Relaxed structures: Pt(001) on BeAl2O4(100) (olivine structure)

The metal film is strained to fit the substrate, and the learned potential PET-MAD placed it. DFT then relaxed the substrate's upper half and the film's two nearest planes, with the rest of the film rigid.

The substrate's slab alone (16 Al, 8 Be and 32 O atoms), relaxed in r2SCAN+rVV10:
56
Lattice="-5.464 0 0 0 -8.831 0 0 0 26.8361" pbc="T T F"
O -2.651 -5.5 5.5
O -0.084 -5.501 5.5
Al -4.099 -4.686 5.519
O -2.651 -1.085 5.5
O -0.084 -1.085 5.5
Al -4.099 -0.271 5.519
Be -1.367 -4.747 6.069
Be -1.367 -0.331 6.069
O -1.367 -7.661 6.333
O -1.367 -3.246 6.333
O -4.099 -7.681 6.449
O -4.099 -3.266 6.449
Al -2.664 -6.652 7.04
Al -0.07 -6.652 7.04
Al -2.664 -2.237 7.04
Al -0.07 -2.237 7.04
O -1.367 -5.509 7.7
O -1.367 -1.093 7.7
O -4.099 -5.653 7.851
O -4.099 -1.238 7.851
Be -4.099 -8.529 8.078
Be -4.099 -4.114 8.078
O -5.369 -7.742 8.639
O -2.829 -7.742 8.639
O -5.369 -3.327 8.639
O -2.829 -3.327 8.639
Al -1.366 -8.807 9.202
Al -1.366 -4.392 9.202
Al -4.099 -6.605 9.655
Al -4.099 -2.189 9.655
O -2.637 -5.536 10.2
O -0.097 -5.537 10.2
O -2.637 -1.121 10.2
O -0.097 -1.121 10.2
Be -1.367 -6.324 10.757
Be -1.367 -1.909 10.757
O -1.367 -7.863 10.988
O -1.367 -3.447 10.988
O -4.099 -7.722 11.143
O -4.099 -3.306 11.143
Al -5.397 -4.448 11.8
Al -2.801 -4.448 11.8
Al -5.397 -0.033 11.8
Al -2.801 -0.033 11.8
O -1.367 -5.476 12.392
O -1.367 -1.06 12.392
O -4.099 -5.458 12.506
O -4.099 -1.042 12.506
Be -4.099 -6.958 12.776
Be -4.099 -2.543 12.776
O -5.383 -7.712 13.341
O -2.815 -7.712 13.341
Al -1.367 -6.898 13.319
O -5.383 -3.296 13.341
O -2.815 -3.296 13.341
Al -1.367 -2.482 13.319

The strained film alone (24 Pt atoms), relaxed in r2SCAN+rVV10:
24
Lattice="-5.464 0 0 0 -8.831 0 0 0 26.8361" pbc="T T F"
Pt -3.353 -6.257 15.803
Pt -0.621 -6.257 15.803
Pt -3.353 -3.314 15.803
Pt -0.621 -3.314 15.803
Pt -3.353 -0.37 15.803
Pt -0.621 -0.37 15.803
Pt -4.718 -7.728 17.638
Pt -1.986 -7.728 17.638
Pt -4.718 -4.784 17.638
Pt -1.986 -4.784 17.638
Pt -4.718 -1.841 17.638
Pt -1.986 -1.841 17.638
Pt -3.35 -6.253 19.49
Pt -0.618 -6.253 19.49
Pt -3.35 -3.31 19.49
Pt -0.618 -3.31 19.49
Pt -3.35 -0.366 19.49
Pt -0.618 -0.366 19.49
Pt -4.716 -7.725 21.453
Pt -1.984 -7.725 21.453
Pt -4.716 -4.782 21.453
Pt -1.984 -4.782 21.453
Pt -4.716 -1.838 21.453
Pt -1.984 -1.838 21.453
